Relaxed point defects in OsSSe (P213)

Each is one defect in a periodic cell, named by the atoms that it adds and removes. Nearby atoms may have rearranged, and its site needn't be the most stable one. Unless it was free, the lattice is the bulk crystal's, which may come from another functional.

One Os vacancy (Os15S16Se16, charge +4, atomic moments summing to 1.8 μB), loosely relaxed in r2SCAN+rVV10:
47
Lattice="5.7928 -5.7928 -5.7928 5.7928 5.7928 -5.7928 5.7928 -5.7928 5.7928" pbc="T T T"
Se 12.272 -0.728 -9.37
Os 8.739 0.059 -8.735
Se 9.378 -2.206 -8
Se 13.794 -5.094 -6.469
S 6.572 3.375 -6.523
S 12.256 -2.206 -6.45
Se 8.017 0.644 -6.449
Os 11.547 -0.053 -5.851
Os 8.61 -2.874 -5.754
Os 14.441 -2.857 -5.74
Se 10.898 -3.6 -5.107
S 9.377 -0.698 -5.119
Se 5.115 2.22 -5.102
S 14.994 -6.528 -5.033
Se 12.24 -6.464 -3.578
S 8.024 -3.592 -3.573
S 13.825 -3.573 -3.564
Se 6.485 -0.704 -3.599
S 8.035 2.217 -3.554
Os 8.711 -5.746 -2.978
Os 5.847 -2.974 -2.874
Os 8.767 0.056 -2.931
Os 5.851 2.851 -2.853
Os 11.647 -2.927 -2.812
Se 9.36 -7.986 -2.212
S 5.134 -5.12 -2.226
S 10.897 -5.109 -2.227
Se 3.593 -2.197 -2.222
Se 9.38 -2.19 -2.207
S 5.139 0.677 -2.238
S 12.238 -8.03 -0.666
Se 8.004 -5.096 -0.699
S 6.453 -2.191 -0.692
Se 2.236 0.702 -0.739
Os 11.534 -5.855 -0.052
Os 5.738 -0.043 -0.062
Os 2.857 -2.83 0.056
Os 8.652 -2.821 0.057
Se 5.126 -3.595 0.648
Se 10.865 -9.347 0.703
S 9.354 -6.464 0.65
S 3.578 -0.686 0.664
Se 6.485 -6.476 2.205
S 8.024 -3.573 2.229
Os 8.733 -5.736 2.846
Os 5.831 -2.941 2.941
S 5.093 -5.026 3.437

One Os vacancy (Os15S16Se16, charge +5, atomic moments summing to 0.9 μB), loosely relaxed in r2SCAN+rVV10:
47
Lattice="5.7928 -5.7928 -5.7928 5.7928 5.7928 -5.7928 5.7928 -5.7928 5.7928" pbc="T T T"
Se 12.268 -0.726 -9.362
Os 8.761 0.054 -8.75
Os 11.65 -2.938 -8.646
Se 9.385 -2.214 -7.995
Se 13.785 -5.082 -6.483
Se 8.014 0.632 -6.45
S 6.588 3.354 -6.533
S 12.254 -2.206 -6.446
Os 8.61 -2.878 -5.752
Os 11.545 -0.052 -5.848
Os 14.435 -2.865 -5.74
Se 10.9 -3.602 -5.106
S 9.381 -0.7 -5.123
Se 5.134 2.211 -5.098
S 14.9 -6.551 -4.998
Se 12.224 -6.462 -3.567
S 8.024 -3.593 -3.573
S 13.826 -3.568 -3.564
Se 6.486 -0.702 -3.601
S 8.042 2.225 -3.56
Os 8.707 -5.745 -2.976
Os 5.847 -2.974 -2.876
Os 8.767 0.062 -2.936
Os 11.629 -8.733 -2.848
Os 11.65 -2.929 -2.809
Se 9.36 -7.988 -2.212
S 5.137 -5.106 -2.207
S 10.897 -5.108 -2.226
Se 3.596 -2.194 -2.231
Se 9.383 -2.185 -2.221
S 5.142 0.675 -2.237
S 12.241 -8.034 -0.667
Se 8.002 -5.095 -0.695
S 6.453 -2.197 -0.699
Se 2.243 0.701 -0.748
Os 11.534 -5.861 -0.055
Os 5.732 -0.047 -0.062
Os 2.864 -2.827 0.046
Os 8.68 -2.796 0.064
S 9.352 -6.458 0.645
Se 5.132 -3.594 0.65
Se 10.856 -9.337 0.707
S 3.57 -0.689 0.663
Se 6.485 -6.475 2.211
S 8.03 -3.572 2.233
Os 8.734 -5.733 2.842
S 5.095 -5.023 3.434

One Se vacancy (Os16S16Se15, charge +2), loosely relaxed in r2SCAN+rVV10:
47
Lattice="5.7928 -5.7928 -5.7928 5.7928 5.7928 -5.7928 5.7928 -5.7928 5.7928" pbc="T T T"
Se 12.264 -0.709 -9.385
Se 9.387 -2.192 -7.992
Se 13.777 -5.082 -6.499
S 6.464 -2.217 -6.459
S 12.254 -2.211 -6.476
Se 7.991 0.692 -6.489
Os 11.538 -0.061 -5.855
Os 8.646 -2.851 -5.659
Os 8.645 2.935 -5.717
Se 10.92 -3.615 -5.107
S 9.373 -0.666 -5.122
Se 5.097 2.173 -5.095
Se 12.273 -6.508 -3.596
S 7.953 -3.645 -3.635
S 13.787 -3.594 -3.584
Se 6.484 -0.676 -3.605
Se 12.285 -0.72 -3.607
S 8.01 2.198 -3.565
Os 14.513 -5.722 -2.955
Os 8.704 0.13 -2.992
Os 8.74 -5.668 -2.945
Os 5.925 -2.951 -2.853
Os 11.717 -2.986 -2.881
Os 5.855 2.839 -2.843
Se 9.396 -7.983 -2.197
S 5.128 -5.106 -2.23
S 10.934 -5.102 -2.218
Se 3.597 -2.196 -2.194
S 5.12 0.679 -2.226
S 10.903 0.655 -2.237
Se 7.993 -5.097 -0.67
S 6.472 -2.204 -0.658
S 12.233 -2.227 -0.684
Se 2.205 0.694 -0.702
Os 11.534 -5.862 -0.058
Os 5.739 -0.058 -0.063
Os 11.526 -0.068 -0.07
Os 8.64 -8.639 0.068
Os 8.615 -2.884 0.135
S 9.351 -0.703 0.633
Se 10.885 -9.402 0.68
S 9.361 -6.49 0.664
Se 5.102 -3.61 0.677
S 3.567 -0.685 0.67
S 8.024 -3.607 2.201
Os 8.741 -5.732 2.836
Os 5.865 -2.951 2.932

One Se vacancy (Os16S16Se15, charge +1, atomic moments summing to 0.9 μB), loosely relaxed in r2SCAN+rVV10:
47
Lattice="5.7928 -5.7928 -5.7928 5.7928 5.7928 -5.7928 5.7928 -5.7928 5.7928" pbc="T T T"
Se 12.279 -0.699 -9.387
Se 9.396 -2.19 -7.996
Se 7.996 -5.09 -6.486
S 6.472 -2.22 -6.463
S 12.258 -2.213 -6.478
Se 7.989 0.695 -6.489
Os 11.537 -0.061 -5.857
Os 14.435 -2.851 -5.729
Os 8.657 -2.839 -5.714
Os 8.646 2.933 -5.724
Se 5.104 -3.61 -5.103
Se 10.913 -3.614 -5.112
S 9.369 -0.681 -5.116
Se 12.27 -6.508 -3.598
S 8.02 -3.58 -3.571
S 13.789 -3.596 -3.584
Se 6.476 -0.685 -3.603
Se 12.28 -0.722 -3.608
S 8.015 2.196 -3.567
Os 14.509 -5.731 -2.951
Os 8.698 0.122 -2.996
Os 8.752 -5.715 -2.929
Os 11.714 -2.992 -2.886
Os 5.874 -2.935 -2.839
Os 5.855 2.84 -2.849
Se 9.398 -7.986 -2.191
S 5.123 -5.098 -2.235
S 10.925 -5.1 -2.22
Se 3.593 -2.189 -2.192
S 5.115 0.684 -2.228
S 10.899 0.653 -2.237
Se 7.992 -5.102 -0.676
S 6.476 -2.206 -0.669
S 12.232 -2.223 -0.689
Se 7.985 0.704 -0.708
Os 11.535 -5.86 -0.056
Os 5.738 -0.059 -0.063
Os 11.527 -0.068 -0.069
Os 8.609 -2.888 0.126
S 9.354 -0.707 0.637
S 9.361 -6.493 0.668
Se 5.1 -3.613 0.677
Se 10.888 -3.62 0.693
S 3.565 -0.689 0.683
S 8.021 -3.603 2.197
Os 8.733 -5.731 2.837
Os 5.855 -2.952 2.932

One interstitial Os atom (Os17S16Se16, charge +2), loosely relaxed in r2SCAN+rVV10:
49
Lattice="5.7928 -5.7928 -5.7928 5.7928 5.7928 -5.7928 5.7928 -5.7928 5.7928" pbc="T T T"
Se 9.387 -2.183 -8.004
S 12.408 -2.049 -6.649
Se 7.915 0.779 -6.582
Se 8.002 -5.098 -6.482
Se 13.797 -5.078 -6.485
S 6.461 3.598 -6.428
Os 8.621 2.963 -5.766
Os 8.624 -2.852 -5.716
S 9.22 -0.573 -5.133
Se 10.638 -4.092 -4.864
Os 10.992 -1.863 -4.93
Se 6.488 -6.48 -3.638
Se 12.312 -6.537 -3.61
S 7.974 -3.574 -3.554
S 13.828 -3.589 -3.596
Se 6.481 -0.674 -3.601
S 8.016 2.218 -3.587
Os 8.741 -5.748 -2.955
Os 14.538 -5.73 -2.977
Os 5.847 -2.923 -2.888
Os 2.986 0.077 -2.935
Os 8.736 0.079 -2.949
Os 5.853 2.86 -2.867
Os 11.611 -3.012 -2.774
S 5.124 -5.032 -2.324
Se 9.402 -7.987 -2.237
S 10.89 -5.178 -2.189
Se 3.594 -2.183 -2.218
Se 9.353 -2.178 -2.167
S 5.16 0.705 -2.226
S 12.258 -8.001 -0.71
Se 8.063 -5.026 -0.737
S 6.498 -2.211 -0.723
Os 5.805 -5.593 -0.276
Os 11.517 -5.842 -0.072
Os 5.785 -0.13 -0.091
Os 11.534 -0.031 -0.062
Os 8.666 -8.61 0.026
Os 8.665 -2.828 0.05
Se 10.889 -9.385 0.669
S 9.373 -6.485 0.678
Se 5.079 -3.554 0.656
Se 10.877 -3.608 0.7
S 3.553 -0.767 0.656
S 9.375 -0.669 0.667
S 8.047 -3.57 2.22
Se 6.58 -6.486 2.423
Os 5.858 -2.957 2.924
S 5.092 -5.072 3.582

One interstitial Os atom (Os17S16Se16, charge +4), loosely relaxed in r2SCAN+rVV10:
49
Lattice="5.7928 -5.7928 -5.7928 5.7928 5.7928 -5.7928 5.7928 -5.7928 5.7928" pbc="T T T"
Se 12.264 -0.708 -9.386
Se 9.384 -2.191 -8.025
S 10.904 0.654 -8.041
Se 7.797 0.96 -6.71
Se 13.802 -5.072 -6.47
S 12.282 -2.214 -6.495
Os 11.559 -0.058 -5.864
Os 8.713 -2.927 -5.72
Os 7.447 -0.841 -5.246
Se 5.088 -3.621 -5.074
Se 10.979 -3.622 -5.103
S 9.661 -0.845 -4.991
Se 12.288 -6.521 -3.602
S 13.825 -3.556 -3.605
S 8.026 2.213 -3.574
S 8.03 -3.637 -3.54
Se 6.447 -0.725 -3.194
Os 8.73 -5.755 -2.972
Os 14.507 -5.731 -2.987
Os 11.649 -2.934 -2.868
Os 8.751 0.007 -2.95
Os 2.941 0.061 -2.936
Os 5.839 2.836 -2.85
Os 5.834 -2.987 -2.814
S 10.845 -5.044 -2.365
Se 9.378 -8.007 -2.229
Se 3.581 -2.195 -2.205
Se 9.389 -2.218 -2.182
S 5.041 0.767 -2.16
S 12.331 -8.301 -0.758
Se 7.98 -5.065 -0.716
S 12.25 -2.161 -0.688
Se 2.223 0.612 -0.672
S 6.44 -2.248 -0.62
Os 11.215 -5.599 -0.203
Os 8.67 -8.619 0.036
Os 2.849 -2.812 0.04
Os 5.743 -0.048 -0.034
Os 11.529 -0.047 -0.05
Os 8.622 -2.828 0.053
S 9.282 -6.472 0.701
Se 5.074 -3.606 0.674
Se 10.858 -3.477 0.692
S 3.581 -0.689 0.681
S 9.353 -0.678 0.667
Se 6.524 -6.491 2.209
S 8.021 -3.584 2.218
Os 5.837 -2.978 2.932
S 5.144 -5.124 3.563

One interstitial Os atom (Os17S16Se16, charge +3, atomic moments summing to 0.9 μB), loosely relaxed in r2SCAN+rVV10:
49
Lattice="5.7928 -5.7928 -5.7928 5.7928 5.7928 -5.7928 5.7928 -5.7928 5.7928" pbc="T T T"
Se 12.265 -0.708 -9.391
Se 9.384 -2.193 -8.013
S 10.902 0.65 -8.04
Se 7.801 0.977 -6.715
Se 13.799 -5.076 -6.471
S 6.553 -2.503 -6.536
S 12.292 -2.212 -6.498
Os 11.562 -0.062 -5.863
Os 8.725 -2.971 -5.71
Os 7.464 -0.83 -5.283
S 9.374 -6.482 -5.1
Se 5.086 -3.626 -5.063
Se 10.978 -3.627 -5.106
S 9.654 -0.848 -4.997
Se 12.285 -6.512 -3.596
S 13.824 -3.559 -3.608
S 8.023 2.205 -3.575
S 8.026 -3.636 -3.542
Se 6.448 -0.745 -3.238
Os 8.727 -5.75 -2.962
Os 14.51 -5.734 -2.987
Os 11.65 -2.93 -2.878
Os 8.751 0.009 -2.938
Os 2.944 0.058 -2.935
Os 5.838 2.842 -2.856
Os 5.824 -2.992 -2.799
S 10.836 -5.03 -2.352
Se 9.379 -8.002 -2.225
Se 3.582 -2.193 -2.202
Se 9.386 -2.216 -2.184
S 5.051 0.761 -2.169
Se 7.971 -5.058 -0.71
S 12.247 -2.162 -0.695
Se 2.224 0.605 -0.673
S 6.435 -2.246 -0.618
Os 11.217 -5.593 -0.201
Os 11.526 -0.053 -0.058
Os 8.675 -8.622 0.04
Os 2.846 -2.797 0.043
Os 5.741 -0.052 -0.035
Os 8.618 -2.82 0.057
S 9.297 -6.469 0.698
Se 5.07 -3.609 0.678
Se 10.846 -3.481 0.689
S 9.352 -0.677 0.67
Se 6.527 -6.49 2.207
S 8.02 -3.583 2.223
Os 5.838 -2.971 2.937
S 5.14 -5.115 3.562

One interstitial Os atom (Os17S16Se16, charge +1, atomic moments summing to 0.9 μB), loosely relaxed in r2SCAN+rVV10:
49
Lattice="5.7928 -5.7928 -5.7928 5.7928 5.7928 -5.7928 5.7928 -5.7928 5.7928" pbc="T T T"
Se 9.389 -2.185 -7.996
S 12.42 -2.049 -6.661
Se 7.917 0.772 -6.571
Se 7.999 -5.093 -6.485
Se 13.794 -5.07 -6.486
S 6.47 3.599 -6.421
Os 8.6 -2.844 -5.726
S 15.171 -6.463 -5.117
S 9.217 -0.597 -5.114
Se 10.648 -4.072 -4.865
Os 11.013 -1.853 -4.942
Se 6.497 -6.482 -3.647
Se 12.309 -6.536 -3.613
S 7.976 -3.577 -3.566
S 13.818 -3.595 -3.594
Se 6.481 -0.673 -3.602
S 8.013 2.217 -3.594
Os 8.746 -5.748 -2.956
Os 14.538 -5.735 -2.969
Os 5.85 -2.923 -2.894
Os 2.98 0.072 -2.934
Os 8.724 0.086 -2.941
Os 5.855 2.86 -2.877
Os 11.624 -3.015 -2.738
S 5.122 -5.028 -2.329
Se 9.405 -7.983 -2.23
S 10.891 -5.174 -2.188
Se 3.601 -2.181 -2.217
Se 9.366 -2.174 -2.163
S 5.156 0.71 -2.223
S 12.25 -7.996 -0.714
Se 8.055 -5.018 -0.747
S 6.498 -2.207 -0.724
Os 5.806 -5.596 -0.293
Os 11.512 -5.843 -0.071
Os 5.787 -0.129 -0.093
Os 11.532 -0.033 -0.06
Os 8.672 -8.611 0.029
Os 2.833 -2.833 0.024
Os 8.661 -2.827 0.05
Se 10.885 -9.386 0.67
S 9.371 -6.484 0.682
Se 5.082 -3.564 0.655
Se 10.871 -3.61 0.705
S 3.561 -0.768 0.658
S 8.039 -3.575 2.216
Se 6.575 -6.512 2.42
Os 5.856 -2.952 2.918
S 5.082 -5.063 3.59

One interstitial Os atom (Os17S16Se16, charge +5, atomic moments summing to 0.9 μB), loosely relaxed in r2SCAN+rVV10:
49
Lattice="5.7928 -5.7928 -5.7928 5.7928 5.7928 -5.7928 5.7928 -5.7928 5.7928" pbc="T T T"
Se 12.269 -0.707 -9.387
Se 9.384 -2.194 -8.024
S 10.908 0.649 -8.03
Se 7.793 0.978 -6.741
Se 13.806 -5.074 -6.476
S 6.54 -2.523 -6.532
S 12.284 -2.215 -6.496
Os 11.555 -0.061 -5.858
Os 8.708 -2.916 -5.711
Os 7.436 -0.809 -5.273
Se 5.085 -3.63 -5.063
Se 10.982 -3.617 -5.111
S 9.651 -0.835 -4.997
Se 12.297 -6.519 -3.613
S 13.83 -3.55 -3.607
S 8.024 2.213 -3.57
S 8.033 -3.634 -3.533
Se 6.455 -0.749 -3.198
Os 8.745 -5.757 -2.961
Os 14.516 -5.73 -2.987
Os 8.746 -0.005 -2.963
Os 11.65 -2.931 -2.874
Os 2.947 0.062 -2.926
Os 5.84 2.83 -2.852
Os 5.832 -2.995 -2.807
S 10.861 -5.034 -2.394
Se 9.382 -8.013 -2.223
Se 3.581 -2.196 -2.199
Se 9.392 -2.223 -2.18
S 5.048 0.768 -2.167
Se 7.983 -5.058 -0.703
S 12.251 -2.16 -0.689
Se 2.225 0.614 -0.663
S 6.44 -2.252 -0.616
Os 11.172 -5.617 -0.242
Os 5.743 -0.05 -0.051
Os 8.67 -8.619 0.041
Os 2.84 -2.805 0.047
Os 11.529 -0.054 -0.048
Os 8.623 -2.827 0.06
S 9.264 -6.484 0.728
Se 5.073 -3.607 0.682
Se 10.858 -3.483 0.682
S 3.59 -0.691 0.682
S 9.353 -0.675 0.664
Se 6.516 -6.483 2.219
S 8.023 -3.582 2.227
Os 5.84 -2.968 2.94
S 5.144 -5.118 3.57

One interstitial Se atom (Os16S16Se17, charge +2), loosely relaxed in r2SCAN+rVV10:
49
Lattice="5.7928 -5.7928 -5.7928 5.7928 5.7928 -5.7928 5.7928 -5.7928 5.7928" pbc="T T T"
Se 12.263 -0.762 -9.401
Se 9.382 -2.212 -8.062
S 10.876 0.649 -8.039
S 12.246 -2.249 -6.509
Se 7.985 0.663 -6.509
S 6.604 3.56 -6.458
Os 11.531 -0.097 -5.882
Os 8.649 -2.86 -5.847
Os 14.431 -2.877 -5.792
Os 8.629 2.892 -5.738
Se 10.897 -3.619 -5.154
S 9.344 -0.738 -5.167
S 15.139 -6.486 -5.095
Se 7.901 -3.797 -3.808
Se 6.319 -0.673 -3.683
Se 12.318 -0.738 -3.672
Se 12.261 -6.522 -3.609
S 13.831 -3.649 -3.637
S 7.995 2.157 -3.593
Os 8.754 -5.841 -2.968
Os 14.52 -5.777 -2.975
Os 8.672 -0.011 -2.968
Os 5.677 -2.983 -2.876
Os 11.731 -3.014 -2.938
Os 5.813 2.799 -2.886
S 10.917 -5.151 -2.293
Se 9.379 -8.052 -2.223
Se 3.525 -2.217 -2.228
S 8.019 -2.159 -2.231
S 5.078 0.672 -2.236
Se 10.093 -1.872 -1.855
Se 2.201 0.668 -0.764
S 12.258 -8.012 -0.738
Se 7.981 -5.147 -0.735
Se 7.964 0.681 -0.701
S 6.244 -2.279 -0.57
Os 11.504 -5.85 -0.114
Os 5.709 -0.093 -0.067
Os 11.567 -0.057 -0.064
Os 8.586 -2.876 0.01
Se 10.856 -9.417 0.644
S 9.337 -6.506 0.616
Se 5.044 -3.7 0.724
Se 10.883 -3.629 0.655
S 3.566 -0.747 0.656
S 8.01 -3.624 2.172
Os 8.711 -5.771 2.793
Os 5.838 -2.981 2.918
S 5.148 -5.077 3.542

One interstitial Se atom (Os16S16Se17, charge +4), loosely relaxed in r2SCAN+rVV10:
49
Lattice="5.7928 -5.7928 -5.7928 5.7928 5.7928 -5.7928 5.7928 -5.7928 5.7928" pbc="T T T"
Se 12.245 -0.821 -9.349
Os 8.761 0.07 -8.693
Os 11.621 -2.977 -8.58
Se 9.382 -2.196 -7.98
S 6.462 -2.194 -6.46
Se 8.006 0.727 -6.464
Se 13.801 -5.072 -6.443
S 12.263 -2.204 -6.431
S 6.595 3.554 -6.399
Os 11.59 -0.024 -5.856
Os 8.644 -2.806 -5.693
S 9.442 -0.582 -5.192
S 15.156 -6.443 -5.005
Se 10.928 -3.575 -5.046
Se 5.136 2.182 -5.044
S 7.588 -4.317 -4.01
Se 12.297 -6.474 -3.557
S 13.856 -3.595 -3.563
Se 6.353 -0.536 -3.579
S 8.045 2.244 -3.552
Se 8.25 -2.304 -3.332
Os 8.776 -5.825 -2.94
Os 5.887 -2.926 -2.855
Os 2.973 0.052 -2.947
Os 8.769 0.094 -2.92
Os 11.673 -8.729 -2.835
Os 11.737 -2.93 -2.815
Se 9.415 -8.023 -2.167
S 5.132 -5.114 -2.198
S 10.944 -5.1 -2.222
Se 3.608 -2.199 -2.2
S 5.094 0.724 -2.135
Se 9.9 -1.858 -1.703
Se 2.23 0.666 -0.764
Se 8.056 -5.055 -0.686
S 6.497 -2.189 -0.626
Os 11.534 -0.092 -0.06
Os 11.544 -5.827 -0.044
Os 5.759 -0.037 -0.029
Os 8.644 -8.632 0.06
Os 2.913 -2.84 0.081
Os 8.694 -2.814 0.152
Se 10.845 -9.374 0.668
S 9.361 -6.461 0.653
Se 5.17 -3.584 0.69
S 3.631 -0.722 0.682
Se 6.535 -6.489 2.192
S 8.025 -3.597 2.248
S 5.183 -5.041 3.555

One interstitial Se atom (Os16S16Se17, charge +6), loosely relaxed in r2SCAN+rVV10:
49
Lattice="5.7928 -5.7928 -5.7928 5.7928 5.7928 -5.7928 5.7928 -5.7928 5.7928" pbc="T T T"
Se 12.226 -0.769 -9.414
Se 9.381 -2.213 -8.083
S 10.903 0.645 -8.049
Se 13.727 -5.094 -6.475
S 12.25 -2.247 -6.509
Se 7.994 0.643 -6.484
S 6.612 3.457 -6.435
Os 8.623 -2.872 -5.863
Os 11.53 -0.09 -5.884
Os 14.432 -2.882 -5.78
Os 8.667 2.882 -5.742
Se 10.917 -3.587 -5.153
S 9.33 -0.758 -5.171
S 15.046 -6.448 -5.075
Se 8.036 -3.8 -3.821
Se 6.303 -0.636 -3.672
Se 12.244 -6.492 -3.594
S 13.834 -3.64 -3.626
S 8.011 2.155 -3.581
Os 8.725 -5.847 -2.983
Os 14.515 -5.77 -2.962
Os 11.73 -2.979 -2.899
Os 8.66 -0.095 -2.91
Os 5.808 2.79 -2.891
Os 5.813 -2.943 -2.846
S 10.906 -5.149 -2.278
S 7.942 -2.22 -2.255
Se 9.376 -8.058 -2.222
Se 3.527 -2.229 -2.24
S 5.068 0.689 -2.222
Se 10.174 -1.703 -1.717
Se 2.188 0.624 -0.772
S 12.26 -8.023 -0.737
Se 7.983 -5.163 -0.731
S 6.243 -2.221 -0.534
Os 11.438 -0.19 -0.194
Os 11.506 -5.871 -0.112
Os 8.568 -2.829 -0.052
Os 5.688 -0.059 -0.056
Se 10.88 -9.422 0.632
S 9.34 -6.506 0.605
S 3.555 -0.751 0.648
Se 5.061 -3.704 0.707
Se 10.884 -3.656 0.666
Se 6.539 -6.535 2.094
S 8.024 -3.611 2.169
Os 8.715 -5.777 2.79
Os 5.833 -2.969 2.905
S 5.174 -5.046 3.456

One interstitial Se atom (Os16S16Se17, charge +3, atomic moments summing to 0.9 μB), loosely relaxed in r2SCAN+rVV10:
49
Lattice="5.7928 -5.7928 -5.7928 5.7928 5.7928 -5.7928 5.7928 -5.7928 5.7928" pbc="T T T"
Se 12.255 -0.764 -9.405
Se 9.38 -2.214 -8.067
S 10.889 0.648 -8.043
S 12.248 -2.248 -6.511
Se 7.989 0.658 -6.51
S 6.596 3.536 -6.453
Os 11.532 -0.097 -5.884
Os 8.641 -2.863 -5.849
Os 14.435 -2.88 -5.785
Os 8.642 2.89 -5.746
Se 10.905 -3.609 -5.157
S 9.34 -0.738 -5.171
S 15.127 -6.489 -5.093
Se 7.95 -3.801 -3.818
Se 6.322 -0.65 -3.691
Se 12.315 -0.737 -3.675
Se 12.261 -6.513 -3.606
S 13.841 -3.647 -3.633
S 7.997 2.162 -3.593
Os 8.747 -5.841 -2.971
Os 14.521 -5.773 -2.976
Os 8.66 -0.024 -2.964
Os 5.745 -2.964 -2.862
Os 11.723 -3.004 -2.925
Os 5.811 2.798 -2.888
S 10.913 -5.15 -2.29
Se 9.38 -8.054 -2.222
Se 3.524 -2.224 -2.237
S 7.951 -2.167 -2.232
S 5.076 0.68 -2.232
Se 10.095 -1.844 -1.842
Se 2.197 0.656 -0.769
S 12.26 -8.013 -0.741
Se 7.981 -5.151 -0.732
Se 7.964 0.683 -0.695
S 6.245 -2.264 -0.536
Os 11.505 -5.856 -0.12
Os 5.704 -0.081 -0.065
Os 11.545 -0.085 -0.082
Os 8.58 -2.876 0.009
Se 10.864 -9.421 0.645
S 9.339 -6.507 0.612
Se 5.043 -3.708 0.73
Se 10.882 -3.636 0.654
S 3.562 -0.746 0.651
S 8.01 -3.624 2.174
Os 8.718 -5.778 2.794
Os 5.836 -2.977 2.92
S 5.144 -5.073 3.529

One interstitial Se atom (Os16S16Se17, charge +5, atomic moments summing to 0.9 μB), loosely relaxed in r2SCAN+rVV10:
49
Lattice="5.7928 -5.7928 -5.7928 5.7928 5.7928 -5.7928 5.7928 -5.7928 5.7928" pbc="T T T"
Se 12.236 -0.769 -9.414
Se 9.378 -2.215 -8.076
S 10.9 0.645 -8.05
Se 13.736 -5.101 -6.482
S 12.249 -2.248 -6.51
Se 7.994 0.645 -6.495
S 6.609 3.469 -6.443
Os 8.626 -2.875 -5.859
Os 11.531 -0.095 -5.887
Os 14.433 -2.887 -5.782
Os 8.663 2.884 -5.747
Se 10.913 -3.589 -5.151
S 9.332 -0.752 -5.173
S 15.067 -6.472 -5.075
Se 8.017 -3.792 -3.815
Se 6.315 -0.639 -3.68
Se 12.251 -6.495 -3.596
S 13.835 -3.643 -3.629
S 8.005 2.163 -3.589
Os 8.733 -5.84 -2.981
Os 14.519 -5.769 -2.966
Os 5.806 -2.952 -2.853
Os 11.727 -2.975 -2.895
Os 8.657 -0.056 -2.938
Os 5.808 2.793 -2.891
S 10.908 -5.144 -2.279
Se 9.377 -8.054 -2.224
Se 3.526 -2.231 -2.246
S 7.93 -2.199 -2.239
S 5.072 0.686 -2.223
Se 10.155 -1.725 -1.745
Se 2.187 0.629 -0.776
S 12.26 -8.02 -0.741
Se 7.982 -5.161 -0.73
S 6.247 -2.233 -0.529
Os 11.462 -0.176 -0.166
Os 11.505 -5.869 -0.114
Os 5.692 -0.064 -0.056
Os 8.573 -2.854 -0.019
Se 10.875 -9.425 0.634
S 9.34 -6.51 0.605
S 3.555 -0.748 0.647
Se 5.054 -3.708 0.715
Se 10.88 -3.653 0.664
Se 6.536 -6.53 2.102
S 8.018 -3.617 2.173
Os 8.722 -5.779 2.79
Os 5.835 -2.969 2.911
S 5.156 -5.048 3.473

One interstitial S atom (Os16S17Se16, charge +2), loosely relaxed in r2SCAN+rVV10:
49
Lattice="5.7928 -5.7928 -5.7928 5.7928 5.7928 -5.7928 5.7928 -5.7928 5.7928" pbc="T T T"
Se 12.418 -0.906 -9.618
Se 9.389 -2.183 -8.04
S 10.239 1.044 -7.746
Se 8.009 -5.064 -6.507
S 6.489 -2.213 -6.474
S 12.29 -2.228 -6.476
Se 7.895 0.724 -6.471
Os 8.686 -2.819 -5.773
Os 11.602 -0.058 -5.825
Se 5.125 -3.61 -5.121
Se 10.922 -3.59 -5.138
S 9.387 -0.68 -5.133
Se 5.118 2.181 -5.111
Se 12.237 -6.524 -3.624
S 13.765 -3.571 -3.62
S 8.145 -3.527 -3.636
Se 6.507 -0.686 -3.595
S 8.046 2.191 -3.572
Os 8.841 -5.753 -2.965
Os 14.423 -5.744 -3
Os 8.761 0.049 -2.957
Os 5.888 -2.94 -2.859
Os 11.649 -2.94 -2.874
Os 2.953 0.063 -2.939
Os 5.848 2.823 -2.865
Se 9.404 -7.995 -2.206
S 6.384 -5.109 -2.235
S 10.938 -5.096 -2.232
Se 9.412 -2.179 -2.2
Se 3.574 -2.129 -2.202
S 5.132 0.688 -2.224
S 6.499 -2.197 -0.667
S 12.269 -2.214 -0.718
Se 8.019 0.697 -0.707
Se 8.21 -5.138 -0.554
Os 5.757 -0.05 -0.078
Os 11.547 -0.049 -0.094
Os 8.659 -8.651 0.048
Os 11.557 -5.863 -0.035
Os 2.853 -2.827 0.045
Os 8.679 -2.846 0.054
S 3.609 -0.677 0.648
S 9.43 -6.546 0.739
Se 5.118 -3.587 0.719
S 9.357 -0.679 0.652
Se 6.499 -6.495 2.206
S 8.036 -3.572 2.233
Os 5.847 -2.95 2.947
S 5.123 -5.087 3.56

One interstitial S atom (Os16S17Se16, charge +4), loosely relaxed in r2SCAN+rVV10:
49
Lattice="5.7928 -5.7928 -5.7928 5.7928 5.7928 -5.7928 5.7928 -5.7928 5.7928" pbc="T T T"
Se 12.345 -0.942 -9.654
Se 9.39 -2.197 -8.044
S 10.233 1.036 -7.694
Se 8.009 -5.067 -6.505
S 6.478 -2.216 -6.472
S 12.294 -2.231 -6.481
Se 7.913 0.708 -6.449
Os 11.613 -0.039 -5.89
Os 8.679 -2.811 -5.781
Se 5.137 -3.617 -5.126
Se 10.919 -3.581 -5.143
S 9.369 -0.684 -5.128
Se 5.116 2.185 -5.116
Se 12.229 -6.514 -3.619
S 13.784 -3.574 -3.616
S 8.148 -3.477 -3.645
Se 6.496 -0.688 -3.584
Se 12.283 -0.703 -3.603
S 8.05 2.193 -3.568
Os 14.461 -5.749 -3.01
Os 8.762 0.046 -2.962
Os 2.958 0.054 -2.956
Os 8.735 -5.708 -2.919
Os 11.644 -2.953 -2.876
Os 5.859 2.81 -2.865
Os 11.642 -8.736 -2.847
Os 5.923 -3 -2.846
S 6.532 -5.143 -2.284
Se 9.383 -7.993 -2.203
S 10.952 -5.095 -2.228
Se 9.415 -2.166 -2.198
Se 3.577 -2.144 -2.2
S 5.12 0.678 -2.226
S 6.491 -2.195 -0.654
S 12.274 -2.226 -0.725
Se 8.012 0.704 -0.71
Se 8.209 -5.089 -0.496
Os 5.749 -0.042 -0.068
Os 11.56 -0.046 -0.109
Os 11.526 -5.87 -0.036
Os 8.67 -8.638 0.061
Os 2.858 -2.834 0.051
Os 8.677 -2.823 0.063
S 9.342 -0.667 0.635
S 9.438 -6.563 0.747
Se 5.126 -3.577 0.715
S 3.594 -0.682 0.658
S 8.033 -3.558 2.239
S 5.123 -5.085 3.54
